Relaxed structures from a DFT study of La on Al's site in a stack of amorphous Al2O3 between TiN(001) electrodes

They can include metastable forms and reference structures, such as a clean host or a free molecule. Learned potentials proposed many of the starting structures, and made any amorphous part.

A periodic cell (Al68N65O102Ti65), relaxed in r2SCAN:
300
Lattice="10.79 0 0 0 10.79 0 0.0712 -0.8978 25.9764" pbc="T T T"
Ti 8.682 0.592 0.04
N 8.295 2.689 0.026
Ti 10.277 3.086 0.02
Ti 1.214 5.678 0.028
Ti 9.506 7.292 0.047
N 0.835 7.682 0.013
N 9.116 9.324 0.024
N 6.668 0.193 0.052
Ti 2.065 1.419 0.083
Ti 5.508 6.471 0.057
N 7.483 6.879 0.073
Ti 2.908 8.133 0.093
Ti 7.114 8.953 0.128
Ti 0.345 9.677 0.113
Ti 4.639 10.597 0.091
Ti 1.654 3.535 2.045
N 3.737 3.949 2.044
Ti 3.328 6.019 2.011
Ti 6.645 0.223 2.147
N 8.72 0.623 2.128
Ti 10.786 1.051 2.102
N 2.07 1.459 2.099
Ti 4.143 1.879 2.055
N 6.226 2.287 2.074
Ti 8.303 2.701 2.129
N 10.372 3.118 2.082
Ti 5.819 4.363 2.096
N 7.884 4.771 2.103
Ti 9.952 5.18 2.084
N 1.247 5.606 2.071
N 5.404 6.438 2.108
Ti 7.469 6.841 2.147
N 9.547 7.258 2.136
Ti 0.844 7.669 2.118
N 2.907 8.096 2.118
Ti 4.983 8.517 2.091
N 7.057 8.928 2.127
N 0.419 9.75 2.144
Ti 2.49 10.169 2.084
N 4.567 10.593 2.111
Ti 9.137 9.328 2.166
N 6.639 0.212 4.237
Ti 8.721 0.63 4.246
N 10.784 1.043 4.21
Ti 2.068 1.459 4.181
N 4.147 1.876 4.194
Ti 6.223 2.291 4.218
N 8.298 2.7 4.211
Ti 10.37 3.123 4.197
N 1.655 3.534 4.193
Ti 3.727 3.951 4.188
N 5.804 4.362 4.193
Ti 7.878 4.773 4.23
N 9.958 5.189 4.204
Ti 1.252 5.611 4.206
N 3.313 6.019 4.195
Ti 5.373 6.432 4.205
N 7.468 6.85 4.248
N 0.823 7.675 4.25
Ti 2.904 8.089 4.204
N 4.977 8.51 4.199
Ti 0.418 9.749 4.231
N 2.486 10.171 4.201
Ti 4.549 10.591 4.202
Ti 9.549 7.255 4.259
Ti 7.05 8.923 4.256
N 9.124 9.339 4.269
N 4.548 -0.204 6.3
Ti 6.631 0.193 6.33
N 8.711 0.628 6.344
Ti 10.79 1.048 6.323
N 2.065 1.457 6.298
Ti 4.129 1.886 6.321
N 6.217 2.284 6.291
Ti 8.298 2.697 6.312
N 10.373 3.126 6.335
Ti 1.659 3.543 6.331
N 3.719 3.945 6.277
Ti 5.769 4.356 6.29
N 7.878 4.78 6.313
Ti 9.981 5.208 6.321
N 1.238 5.607 6.328
N 5.377 6.434 6.303
N 2.889 8.089 6.33
Ti 4.958 8.505 6.315
N 7.042 8.924 6.335
N 0.406 9.754 6.335
Ti 2.474 10.173 6.321
Ti 3.3 5.998 6.37
Ti 7.463 6.871 6.362
N 9.538 7.264 6.371
Ti 0.817 7.67 6.378
Ti 9.125 9.336 6.368
Ti 4.466 -0.264 8.327
Ti 1.991 1.406 8.34
Ti 6.277 2.354 8.304
Ti 3.785 3.921 8.31
Ti 7.88 4.712 8.321
Ti 5.352 6.436 8.323
Ti 8.795 0.712 8.378
Ti 10.295 3.152 8.414
N 5.803 4.354 8.415
N 9.94 5.209 8.434
Ti 1.201 5.622 8.374
Ti 9.552 7.207 8.397
Ti 2.93 8.146 8.409
N 4.954 8.508 8.446
Ti 6.947 8.912 8.361
Ti 0.458 9.785 8.366
N 6.616 0.218 8.486
N 10.784 1.052 8.473
N 4.13 1.865 8.499
N 8.295 2.708 8.477
N 1.635 3.546 8.523
N 2.463 10.182 8.462
N 3.334 5.991 8.6
N 9.127 9.329 8.562
N 7.445 6.845 8.666
N 0.799 7.671 8.678
Al 6.585 0.217 10.37
Al 4.132 1.871 10.439
O 6.062 2.176 10.439
O 4.641 -0.068 10.488
O 8.564 0.38 10.501
O 2.177 1.581 10.516
Al 1.6 3.531 10.484
O 10.56 3.478 10.546
O 3.545 3.81 10.464
Al 3.517 5.723 10.515
Al 7.125 6.593 10.491
O 2.753 8.117 10.543
O 7.13 9.083 10.483
Al 9.117 9.359 10.519
O 7.789 4.856 10.598
O 5.334 6.339 10.635
O 0.289 9.683 10.601
O 1.586 5.582 10.739
Al 0.888 7.892 10.687
O 9.698 7.557 10.84
Al 1.2 0.266 11.301
Al 6.743 3.55 11.325
Al 3.741 9.362 11.335
Al 9.282 4.232 11.411
O 8.265 2.791 12.04
Al 8.834 0.995 12.125
O 6.725 0.176 12.184
O 10.662 1.097 12.187
O 7.27 7.135 12.228
O 4.405 1.93 12.288
O 1.644 3.408 12.322
O 3.517 5.966 12.348
O 5.018 8.565 12.335
Al 6.847 9.031 12.302
O 2.481 10.25 12.27
Al 1.76 5.83 12.549
Al 5.228 6.568 12.512
O 8.755 9.264 12.472
O 5.913 4.549 12.564
Al 9.139 7.37 12.645
O 0.995 7.52 12.61
O 9.536 5.495 12.7
Al 3.067 2.694 13.04
Al 5.581 0.963 13.222
Al 0.536 2.298 13.286
O 2.021 1.508 13.819
O 8.717 0.642 13.95
O 1.168 5.118 14.006
Al 2.716 -0.183 14.142
O 6.534 2.242 14.071
O 9.901 3.084 14.067
Al 5.632 3.744 14.07
O 6.734 9.222 14.144
O 4.557 -0.055 14.154
Al 10.296 4.841 14.204
Al 1.435 8.271 14.205
O 5.163 6.994 14.294
O 3.901 3.448 14.401
O 3.107 8.762 14.411
Al 4.925 8.859 14.4
Al 8.448 9.641 14.426
Al 8.323 2.238 14.539
O 9.304 7.986 14.507
O 0.918 9.936 14.681
O 6.209 4.775 15.375
O 9.376 5.539 15.528
O 0.958 7.208 15.516
Al 4.85 5.941 15.611
Al 2.74 3.748 15.77
O 1.092 3.226 15.936
O 3.155 5.466 15.857
O 2.728 0.481 16.011
Al 10.033 7.243 16.042
O 8.03 3.019 16.144
Al 7.888 4.856 16.197
O 8.117 10.153 16.242
Al 1.066 -0.13 16.263
O 5.098 9.06 16.414
O 5.852 1.08 16.652
Al 1.844 6.208 16.84
Al 6.438 10.152 16.82
O 10.453 0.865 16.892
Al 4.072 1.229 16.884
O 3.632 2.947 17.106
O 10.123 8.744 17.129
O 5.085 6.47 17.24
Al 0.32 2.532 17.313
Al 6.878 2.328 17.402
Al 9.316 -0.494 17.623
O 7.699 5.843 17.567
O 2.527 7.674 17.624
Al 4.25 7.995 17.598
O 0.199 6.516 17.693
O 1.388 9.994 17.887
O 6.096 3.692 18.137
O 1.896 4.838 18.135
Al 0.845 8.296 18.129
Al 6.17 5.475 18.249
O 10.1 3.669 18.295
O 3.948 0.506 18.462
O 8.042 1.508 18.531
O 1.577 2.072 18.503
O 6.818 9.979 18.533
Al 2.803 3.416 18.71
Al 2.208 0.441 18.764
Al 0.21 5.197 18.986
Al 8.949 2.8 19.343
O 4.745 8.011 19.274
O 9.464 10.002 19.42
Al 6.151 8.872 19.778
Al 6.992 0.479 19.915
O 5.841 1.773 19.921
O 5.468 5.429 19.855
O 0.508 8.224 19.874
O 9.656 6.116 19.963
O 3.804 3.224 20.139
Al 5.79 3.565 20.134
O 7.802 3.845 20.13
O 7.574 7.978 20.226
Al 9.459 7.979 20.21
Al 4.382 0.703 20.347
O 2.555 0.247 20.381
O 10.054 1.94 20.411
O 0.974 4.424 20.525
Al 4.489 6.716 20.568
O 5.625 -0.556 20.695
O 2.76 6.662 20.69
Al 9.697 0.238 20.883
Al 8.691 5.084 21.034
Al 1.722 7.995 21.166
O 8 0.268 21.412
Al 0.239 3.039 21.456
O 5.398 7.523 21.847
Al 1.69 5.383 21.899
O 0.173 0.03 22.03
Al 2.004 0.372 22.023
O 5.639 3.615 21.965
Al 7.366 7.629 22.02
O 9.223 8.132 21.988
O 4.031 1.182 22.058
O 1.73 2.303 22.068
Al 3.841 3.078 22.068
O 9.734 4.097 22.051
O 7.525 5.854 22.067
O 2.371 9.287 22.112
O 0.851 6.892 22.249
O 3.281 4.821 22.416
Al 7.411 -0.201 23.15
Al 6.643 4.608 23.06
Al 10.383 7.623 23.238
O 6.86 8.8 23.315
O 0.998 4.406 23.574
Al 5.08 8.176 23.551
Al 4.459 0.877 23.812
O 6.247 0.945 23.826
Al 9.826 4.455 23.845
O 3.348 7.376 23.837
Al 10.707 0.12 23.881
O 1.986 0.339 23.874
O 10.683 2.017 23.943
Al 1.634 2.648 23.924
O 3.571 2.68 23.885
Al 3.751 5.605 23.917
O 5.505 5.63 23.931
Al 2.466 9.181 23.912
O 4.303 9.772 23.897
O 8.945 -0.222 23.973
O 8.014 3.993 23.977
O 9.66 6.256 24.008
O 0.512 8.958 24.001
N 3.391 5.15 25.712
N 4.24 0.953 25.828
N 10.03 4.272 25.834
N 5.138 7.678 25.812
N 10.851 0.121 25.921
Ti 6.385 1.378 25.95
N 1.731 2.631 25.871
N 5.893 3.462 25.926
N 2.543 9.25 25.892
Ti 3.903 3.047 25.956
Ti 7.897 3.85 25.961

A periodic cell (Al67LaN65O102Ti65), relaxed in HSE06:
300
Lattice="10.79 0 0 0 10.79 0 0.0712 -0.8978 25.9764" pbc="T T T"
Ti 6.312 2.325 0.012
N 8.291 2.715 0.046
Ti 10.254 3.115 0.048
Ti 3.842 3.943 0.011
Ti 7.805 4.774 0.011
N 0.825 7.704 0.023
N 9.101 9.353 0.043
N 6.668 0.215 0.079
Ti 8.666 0.61 0.071
Ti 2.05 1.43 0.123
Ti 1.204 5.713 0.105
Ti 5.488 6.466 0.089
N 7.467 6.908 0.111
Ti 9.532 7.33 0.077
Ti 2.855 8.168 0.123
Ti 4.655 10.652 0.129
Ti 7.131 8.97 0.163
Ti 0.322 9.689 0.15
Ti 3.331 6.043 2.012
N 8.722 0.652 2.142
Ti 0.02 1.102 2.123
N 2.069 1.48 2.126
Ti 4.111 1.904 2.063
N 6.224 2.312 2.088
Ti 8.335 2.723 2.139
N 10.365 3.149 2.092
Ti 1.622 3.555 2.068
N 3.734 3.977 2.058
Ti 5.829 4.41 2.115
N 7.88 4.793 2.119
Ti 9.938 5.191 2.109
N 1.243 5.634 2.102
N 5.403 6.462 2.128
Ti 0.845 7.688 2.132
N 2.905 8.118 2.137
Ti 4.998 8.531 2.124
N 7.054 8.954 2.149
Ti 2.511 10.195 2.085
N 4.561 10.617 2.133
Ti 6.623 0.228 2.169
Ti 7.456 6.884 2.165
N 9.544 7.281 2.154
Ti 9.12 9.349 2.189
N 0.423 9.773 2.164
N 6.645 0.231 4.245
N 10.784 1.068 4.216
Ti 2.06 1.456 4.176
N 4.147 1.897 4.202
Ti 6.255 2.329 4.219
N 8.306 2.722 4.207
Ti 10.34 3.161 4.184
N 1.657 3.554 4.199
Ti 3.761 3.951 4.192
N 5.802 4.385 4.198
Ti 7.855 4.773 4.241
N 9.961 5.212 4.209
Ti 1.279 5.665 4.201
N 3.319 6.038 4.199
Ti 5.351 6.44 4.205
N 7.472 6.876 4.25
Ti 2.888 8.135 4.207
N 4.985 8.536 4.198
Ti 0.438 9.747 4.231
N 2.491 10.202 4.205
Ti 4.544 10.633 4.199
Ti 8.727 0.67 4.259
Ti 9.568 7.269 4.274
N 0.821 7.695 4.258
Ti 7.056 8.949 4.265
N 9.124 9.365 4.285
N 4.56 -0.182 6.294
Ti 6.649 0.176 6.318
N 8.725 0.65 6.337
Ti 10.804 1.073 6.307
N 2.075 1.475 6.291
Ti 4.122 1.937 6.32
N 6.223 2.303 6.276
Ti 8.302 2.717 6.311
N 10.384 3.15 6.33
Ti 1.686 3.556 6.314
N 3.726 3.966 6.255
Ti 5.747 4.392 6.273
N 7.885 4.807 6.299
Ti 10.017 5.242 6.314
N 1.242 5.628 6.31
N 5.378 6.451 6.287
N 2.893 8.103 6.319
Ti 4.98 8.507 6.296
N 7.052 8.94 6.33
N 0.416 9.782 6.331
Ti 2.486 10.209 6.335
Ti 3.284 5.976 6.369
Ti 7.491 6.926 6.37
N 9.56 7.284 6.361
Ti 0.812 7.696 6.393
Ti 9.125 9.35 6.356
Ti 4.455 -0.252 8.309
Ti 1.992 1.398 8.329
Ti 6.32 2.373 8.274
Ti 3.808 3.912 8.284
Ti 7.892 4.7 8.285
Ti 5.348 6.452 8.288
Ti 6.943 8.949 8.346
Ti 8.822 0.762 8.352
N 10.804 1.078 8.434
Ti 10.294 3.195 8.393
N 5.812 4.369 8.381
N 9.953 5.232 8.428
Ti 1.227 5.653 8.361
Ti 9.567 7.222 8.381
Ti 2.939 8.192 8.376
N 4.975 8.524 8.432
Ti 0.506 9.792 8.359
N 6.64 0.239 8.457
N 4.143 1.872 8.471
N 8.323 2.722 8.474
N 1.653 3.557 8.492
N 9.152 9.366 8.541
N 2.476 10.206 8.476
N 3.351 5.999 8.554
N 7.447 6.867 8.636
N 0.812 7.696 8.66
O 4.662 -0.063 10.437
Al 6.622 0.244 10.352
Al 4.162 1.881 10.408
O 6.104 2.178 10.383
O 3.587 3.805 10.419
Al 7.11 6.545 10.437
O 7.166 9.154 10.431
O 8.622 0.437 10.518
O 2.201 1.615 10.54
Al 1.638 3.525 10.485
O 10.594 3.466 10.515
O 7.781 4.826 10.527
Al 3.507 5.732 10.472
O 2.795 8.055 10.473
Al 9.159 9.421 10.498
O 5.33 6.322 10.59
O 0.336 9.785 10.636
O 1.614 5.501 10.674
Al 0.925 7.991 10.709
O 9.764 7.618 10.794
Al 3.792 9.317 11.237
Al 6.753 3.537 11.303
Al 9.284 4.215 11.322
Al 1.273 0.346 11.483
O 8.289 2.816 12.029
Al 8.95 1.075 12.132
O 7.304 7.151 12.121
O 6.706 0.154 12.154
O 4.5 1.955 12.24
Al 6.862 9.038 12.236
O 2.539 10.093 12.209
O 10.725 1.238 12.334
O 3.514 5.941 12.309
O 5.046 8.528 12.267
O 1.727 3.527 12.4
O 8.774 9.264 12.444
O 5.952 4.555 12.531
Al 1.752 5.702 12.492
Al 5.216 6.554 12.458
Al 9.14 7.388 12.54
O 1.05 7.474 12.546
O 9.437 5.494 12.602
Al 3.144 2.673 13.011
Al 5.592 0.936 13.204
O 2.154 1.315 13.496
Al 0.701 2.388 13.558
O 8.699 0.631 13.948
Al 5.667 3.74 14.029
O 0.972 5.298 13.976
Al 2.753 -0.311 14.064
O 4.591 -0.112 14.135
O 6.539 2.225 14.068
Al 10.142 4.894 14.102
O 6.757 9.182 14.079
O 9.828 3.112 14.203
O 5.256 6.969 14.229
Al 1.501 8.108 14.182
Al 4.974 8.814 14.342
O 3.984 3.404 14.371
O 9.316 7.931 14.425
O 3.166 8.647 14.393
Al 8.454 9.607 14.366
Al 8.265 2.209 14.549
O 0.958 9.774 14.594
O 1.377 2.957 15.197
O 6.266 4.757 15.34
O 9.366 5.493 15.582
Al 4.92 5.948 15.558
O 0.955 7.191 15.636
O 3.238 5.471 15.697
Al 2.867 3.709 15.806
O 2.719 0.317 15.921
Al 9.988 7.222 15.93
Al 1.11 -0.383 16.215
O 8.049 2.964 16.223
O 8.138 9.924 16.227
Al 7.842 4.825 16.253
O 5.132 9.031 16.415
O 5.93 0.989 16.675
O 10.398 0.409 16.758
Al 4.111 0.987 16.793
Al 1.925 6.082 16.81
Al 6.497 10.075 16.834
La 10.738 2.711 16.942
O 3.769 2.703 16.995
O 5.122 6.443 17.203
O 10.041 8.39 17.298
Al 6.827 2.295 17.513
O 1.964 4.329 17.461
O 7.679 5.831 17.604
Al 4.295 7.953 17.59
Al 9.34 10.003 17.619
O 2.618 7.511 17.65
O 1.426 9.768 17.85
O 0.492 6.301 17.965
O 6.059 3.711 18.142
Al 0.907 8.079 18.203
Al 6.148 5.476 18.285
O 3.945 0.331 18.411
O 1.595 1.878 18.403
Al 2.843 3.145 18.529
O 6.892 9.986 18.551
Al 2.198 0.273 18.718
O 8.031 1.605 18.676
O 9.825 3.935 18.663
Al 10.715 5.322 19.289
O 4.785 8.005 19.269
O 9.473 9.966 19.472
Al 8.829 2.874 19.63
Al 6.154 8.91 19.779
Al 6.975 0.515 19.941
O 5.769 1.776 19.878
O 5.401 5.452 19.87
O 0.507 8.216 19.941
O 3.73 3.218 20.061
O 9.473 6.282 20.107
Al 5.678 3.581 20.161
Al 4.343 0.676 20.331
O 7.596 3.9 20.293
O 7.539 8.05 20.32
Al 9.423 8.13 20.295
O 2.543 0.207 20.359
O 10.036 2.01 20.568
O 0.94 4.535 20.553
Al 4.485 6.766 20.609
O 5.618 -0.531 20.687
O 2.757 6.715 20.751
Al 9.695 0.289 20.919
Al 8.513 5.182 21.1
Al 1.71 8.04 21.234
O 7.984 0.307 21.436
Al 0.23 3.165 21.63
Al 1.686 5.449 21.912
O 5.346 7.568 21.918
O 0.175 0.02 22.05
Al 2.007 0.391 22.018
O 5.518 3.621 21.99
O 9.607 4.184 22.023
O 3.992 1.167 22.054
O 1.757 2.318 22.056
Al 3.727 3.064 22.072
Al 7.314 7.701 22.09
O 9.186 8.218 22.078
O 7.412 5.928 22.18
O 2.376 9.325 22.165
O 0.842 6.938 22.314
O 3.228 4.831 22.471
Al 6.557 4.598 23.093
Al 7.396 -0.165 23.194
Al 10.361 7.67 23.286
O 0.881 4.325 23.391
O 6.82 8.856 23.376
Al 5.05 8.197 23.639
Al 4.439 0.902 23.825
Al 9.754 4.504 23.838
Al 10.698 0.136 23.901
O 1.969 0.393 23.898
O 6.226 0.98 23.858
O 10.664 2.019 23.94
Al 1.623 2.603 23.947
O 3.551 2.668 23.908
O 3.312 7.399 23.898
O 8.93 -0.188 24.015
O 7.959 4.016 24.003
Al 3.716 5.628 23.958
O 5.457 5.622 23.991
O 9.643 6.294 24.046
O 0.503 8.998 24.048
Al 2.452 9.226 23.958
O 4.282 9.805 23.951
N 3.359 5.167 25.748
N 10.03 4.294 25.837
N 5.141 7.717 25.822
N 4.233 0.978 25.863
N 1.718 2.656 25.889
N 5.878 3.488 25.945
N 2.531 9.288 25.926
N 10.841 0.155 25.954

A periodic cell (Al67LaN65O102Ti65), relaxed in HSE06:
300
Lattice="10.79 0 0 0 10.79 0 0.0712 -0.8978 25.9764" pbc="T T T"
Ti 6.332 2.322 0.027
N 8.31 2.699 0.044
Ti 10.276 3.095 0.048
Ti 3.854 3.924 0.017
Ti 7.819 4.76 0.011
N 0.842 7.684 0.032
N 9.125 9.336 0.045
N 6.695 0.201 0.076
Ti 8.709 0.59 0.093
Ti 2.06 1.399 0.126
Ti 1.218 5.688 0.11
Ti 5.503 6.447 0.095
N 7.486 6.899 0.115
Ti 9.552 7.319 0.078
Ti 2.861 8.16 0.124
Ti 4.667 10.631 0.138
Ti 7.159 8.958 0.161
Ti 0.348 9.676 0.153
Ti 3.344 6.041 2.019
Ti 0.042 1.099 2.139
N 2.089 1.473 2.131
Ti 4.133 1.89 2.074
N 6.245 2.306 2.098
Ti 8.359 2.714 2.14
N 10.385 3.14 2.095
Ti 1.636 3.552 2.067
N 3.752 3.969 2.058
Ti 5.844 4.401 2.12
N 7.899 4.788 2.121
Ti 9.962 5.18 2.115
N 1.261 5.625 2.108
N 5.422 6.456 2.131
Ti 0.861 7.673 2.139
N 2.923 8.111 2.142
Ti 5.019 8.532 2.132
Ti 2.532 10.181 2.082
N 4.58 10.612 2.139
Ti 6.644 0.225 2.17
N 8.746 0.646 2.158
Ti 7.479 6.878 2.169
N 9.563 7.274 2.156
N 7.075 8.947 2.152
Ti 9.14 9.345 2.19
N 0.443 9.765 2.172
N 0.015 1.073 4.23
Ti 2.08 1.453 4.188
N 4.168 1.902 4.211
Ti 6.276 2.339 4.232
N 8.328 2.725 4.221
Ti 10.363 3.162 4.185
N 1.679 3.559 4.207
Ti 3.785 3.953 4.196
N 5.822 4.386 4.207
Ti 7.868 4.779 4.248
N 9.98 5.215 4.214
Ti 1.302 5.666 4.209
N 3.339 6.043 4.205
Ti 5.377 6.433 4.204
N 7.492 6.881 4.249
Ti 2.905 8.148 4.219
N 5.005 8.54 4.201
Ti 0.458 9.755 4.242
N 2.513 10.207 4.212
Ti 4.563 10.644 4.198
N 6.666 0.237 4.253
Ti 8.753 0.666 4.267
Ti 9.585 7.282 4.276
N 0.842 7.699 4.264
Ti 7.078 8.954 4.278
N 9.145 9.37 4.294
N 4.582 -0.165 6.3
Ti 6.671 0.192 6.337
Ti 0.029 1.095 6.322
N 2.096 1.496 6.304
Ti 4.149 1.946 6.325
N 6.244 2.318 6.287
Ti 8.324 2.729 6.34
N 10.405 3.162 6.344
Ti 1.702 3.584 6.329
N 3.75 3.977 6.289
Ti 5.776 4.402 6.282
N 7.905 4.822 6.315
Ti 10.04 5.244 6.32
N 1.263 5.641 6.31
N 5.401 6.467 6.293
N 2.915 8.119 6.313
Ti 5.01 8.532 6.293
N 7.077 8.952 6.333
N 0.432 9.795 6.348
N 8.746 0.666 6.357
Ti 3.303 5.995 6.372
Ti 7.514 6.938 6.365
N 9.578 7.298 6.362
Ti 0.828 7.697 6.396
Ti 9.141 9.376 6.371
Ti 2.506 10.218 6.358
Ti 4.47 -0.213 8.321
Ti 2.026 1.405 8.345
Ti 6.339 2.396 8.291
Ti 3.839 3.947 8.343
Ti 7.896 4.747 8.319
Ti 5.394 6.437 8.292
Ti 2.96 8.238 8.342
Ti 6.966 8.981 8.337
Ti 8.836 0.766 8.379
Ti 10.321 3.224 8.417
N 5.831 4.392 8.402
N 9.973 5.256 8.431
Ti 1.257 5.686 8.36
Ti 9.575 7.242 8.382
N 4.998 8.549 8.413
Ti 0.517 9.811 8.38
N 6.671 0.247 8.514
N 0.031 1.1 8.46
N 4.172 1.894 8.464
N 8.35 2.747 8.511
N 1.685 3.596 8.481
N 2.496 10.223 8.511
N 3.377 6.051 8.554
N 7.459 6.909 8.577
N 9.159 9.384 8.571
N 0.835 7.721 8.686
O 4.681 -0.041 10.413
Al 6.604 0.325 10.418
Al 4.183 1.926 10.438
O 6.121 2.214 10.396
O 3.624 3.761 10.42
Al 7.13 6.913 10.445
O 2.222 1.651 10.502
Al 1.729 3.593 10.476
O 10.679 3.562 10.501
O 7.773 5.005 10.49
Al 3.467 6.171 10.48
O 2.886 8.03 10.501
O 7.217 8.911 10.515
O 8.58 0.39 10.606
O 5.357 6.473 10.604
Al 9.153 9.386 10.554
O 1.643 5.632 10.663
Al 0.903 7.939 10.72
O 0.328 9.762 10.662
O 9.703 7.564 10.795
Al 6.799 3.638 11.223
Al 9.301 4.321 11.198
Al 3.834 9.369 11.259
Al 1.275 0.4 11.399
O 8.342 2.916 11.829
Al 9.041 1.28 12.091
O 6.617 0.086 12.193
O 2.553 10.187 12.16
O 10.814 1.364 12.252
O 4.56 1.923 12.276
O 3.558 5.979 12.303
O 7.218 7.134 12.281
O 1.833 3.668 12.404
O 5.023 8.716 12.417
Al 6.877 9.077 12.448
Al 1.795 5.693 12.514
Al 5.345 6.341 12.484
O 1.06 7.507 12.523
O 8.803 9.145 12.521
O 6.014 4.548 12.557
O 9.396 5.462 12.584
Al 9.071 7.278 12.582
Al 3.265 2.786 13.024
Al 5.697 0.997 13.341
O 2.208 1.426 13.422
Al 0.798 2.497 13.551
O 8.834 0.581 13.759
Al 2.804 -0.167 13.955
O 0.89 5.432 13.963
O 6.759 2.181 14.143
Al 5.909 3.691 14.09
Al 10.102 4.866 14.071
O 9.934 3.094 14.184
O 5.224 6.927 14.196
Al 1.325 8.112 14.201
Al 4.836 8.702 14.308
O 2.966 8.806 14.307
O 6.67 9.321 14.32
Al 9.163 9.614 14.289
O 4.534 0.189 14.431
O 4.191 3.424 14.378
O 9.319 7.678 14.412
O 0.271 9.606 14.584
Al 8.81 1.831 14.98
O 1.593 3.142 15.114
O 6.356 4.785 15.399
Al 5 6.004 15.62
O 2.38 0.243 15.701
O 9.416 5.313 15.666
O 3.322 5.477 15.681
Al 3.12 3.655 15.826
O 0.959 7.221 15.752
Al 9.977 7.034 15.939
Al 0.708 -0.169 15.987
O 10.288 1.122 15.958
O 8.513 9.965 16.04
O 5.026 8.946 16.137
Al 6.659 9.801 16.129
Al 4.136 0.563 16.355
O 8.101 2.845 16.387
Al 7.881 4.672 16.363
O 6.031 0.709 16.643
O 3.861 2.324 16.892
La 0.22 3.05 16.923
Al 2.108 6.089 16.888
O 5.09 6.55 17.253
O 9.811 8.042 17.414
Al 6.734 2.129 17.483
O 2.336 4.272 17.505
Al 4.17 8.362 17.607
O 0.885 9.899 17.646
O 7.653 5.686 17.693
O 2.562 7.66 17.673
O 3.746 -0.473 17.838
Al 8.834 9.468 17.758
O 7.078 9.241 17.889
O 0.625 6.136 17.982
O 5.956 3.599 18.148
Al 0.792 8.06 18.061
Al 6.05 5.437 18.244
O 1.701 1.77 18.298
Al 2.172 0.084 18.459
Al 3.045 2.94 18.47
O 9.832 3.912 18.714
O 7.884 1.49 18.804
Al 10.744 5.287 19.347
O 4.789 8.042 19.263
Al 6.342 8.783 19.41
O 9.285 9.843 19.515
Al 8.826 2.81 19.586
O 5.398 5.438 19.875
O 0.503 8.208 19.854
O 5.625 1.745 20.003
O 2.686 0.134 20.139
O 3.717 3.219 20.081
O 9.493 6.226 20.141
Al 6.995 0.713 20.197
Al 5.632 3.589 20.168
O 5.823 -0.6 20.285
O 7.57 3.797 20.292
O 7.543 7.944 20.292
Al 9.425 8.045 20.319
Al 4.41 0.491 20.452
O 10.017 1.937 20.55
O 0.944 4.483 20.585
Al 4.508 6.81 20.568
O 2.778 6.678 20.743
Al 9.674 0.217 20.923
Al 8.486 5.106 21.075
Al 1.71 8.006 21.154
O 7.997 0.331 21.581
Al 0.227 3.116 21.647
Al 2.049 0.339 21.909
Al 1.705 5.428 21.892
O 0.214 -0.048 21.982
O 1.787 2.247 22.002
Al 3.709 3.039 22.044
O 5.503 3.586 22.007
O 9.58 4.119 22.017
O 5.332 7.53 21.959
O 3.972 0.988 22.075
Al 7.254 7.665 22.058
O 9.17 8.202 22.078
O 2.405 9.297 22.083
O 7.404 5.885 22.158
O 0.832 6.923 22.255
O 3.216 4.788 22.498
Al 6.549 4.579 23.095
Al 7.423 -0.227 23.316
O 0.869 4.255 23.349
Al 10.366 7.646 23.261
O 6.831 8.811 23.395
Al 5.061 8.132 23.688
Al 9.755 4.482 23.82
Al 10.753 0.09 23.875
O 1.973 0.334 23.858
Al 4.429 0.85 23.864
O 6.22 0.941 23.862
O 10.689 1.959 23.902
Al 1.64 2.543 23.925
O 3.561 2.595 23.871
O 3.291 7.372 23.906
Al 2.464 9.195 23.915
O 8.989 -0.243 24.043
O 7.956 4.007 24.009
Al 3.716 5.606 23.961
O 5.459 5.616 23.997
O 9.674 6.269 24.041
O 0.532 8.96 24.027
O 4.291 9.755 23.954
N 10.048 4.272 25.828
N 3.369 5.146 25.753
N 5.158 7.703 25.812
N 4.245 0.955 25.872
N 1.736 2.634 25.872
N 5.891 3.474 25.946
N 2.547 9.269 25.92
N 0.079 0.135 25.962
